Relaxed crystal structures

Sr3Ga2N4 (Pnna), relaxed in HSE06:
{"group": "Pnna", "cell": {"a": 5.93, "b": 10.252, "c": 9.532}, "sites": [["Sr", "4c", 0.25, 0, 0.0954], ["Sr", "8e", 0.1089, 0.1542, 0.4121], ["Ga", "4c", 0.25, 0, 0.7698], ["Ga", "4d", 0.662, 0.25, 0.25], ["N", "8e", 0.0088, 0.0962, 0.6677], ["N", "8e", 0.124, 0.6465, 0.6252]]}

BaSr3Bi2O (I4mm), relaxed in HSE06:
{"group": "I4mm", "cell": {"a": 5.053, "c": 18.19}, "sites": [["Ba", "2a", 0, 0, 0], ["Sr", "2a", 0, 0, 0.3349], ["Sr", "4b", 0, 0.5, 0.1791], ["Bi", "2a", 0, 0, 0.5419], ["Bi", "2a", 0, 0, 0.8113], ["O", "2a", 0, 0, 0.1954]]}

Sr2HfS4 (Pbam), relaxed in HSE06:
{"group": "Pbam", "cell": {"a": 7.332, "b": 11.938, "c": 3.992}, "sites": [["Sr", "4g", 0.0901, 0.3183, 0], ["Hf", "2b", 0, 0, 0.5], ["S", "4g", 0.2204, 0.0491, 0], ["S", "4h", 0.1221, 0.8039, 0.5]]}

Sr2HfS4 (Pbca), relaxed in HSE06:
{"group": "Pbca", "cell": {"a": 6.864, "b": 7.106, "c": 14.935}, "sites": [["Hf", "4a", 0, 0, 0], ["Sr", "8c", 0.0076, 0.0681, 0.3535], ["S", "8c", 0.2009, 0.297, 0.0289], ["S", "8c", 0.9262, 0.9811, 0.1653]]}

SrCO3 (Pnma), relaxed in HSE06:
{"group": "Pnma", "cell": {"a": 6.086, "b": 5.112, "c": 8.433}, "sites": [["Sr", "4c", 0.244, 0.25, 0.0838], ["C", "4c", 0.0827, 0.25, 0.7419], ["O", "4c", 0.0909, 0.25, 0.5904], ["O", "8d", 0.0838, 0.0331, 0.8182]]}

SrCO3 (R-3c), relaxed in HSE06:
{"group": "R-3c", "cell": {"a": 5.204, "c": 18.54}, "sites": [["Sr", "6b", 0, 0, 0], ["C", "6a", 0, 0, 0.25], ["O", "18e", 0.2463, 0, 0.25]]}
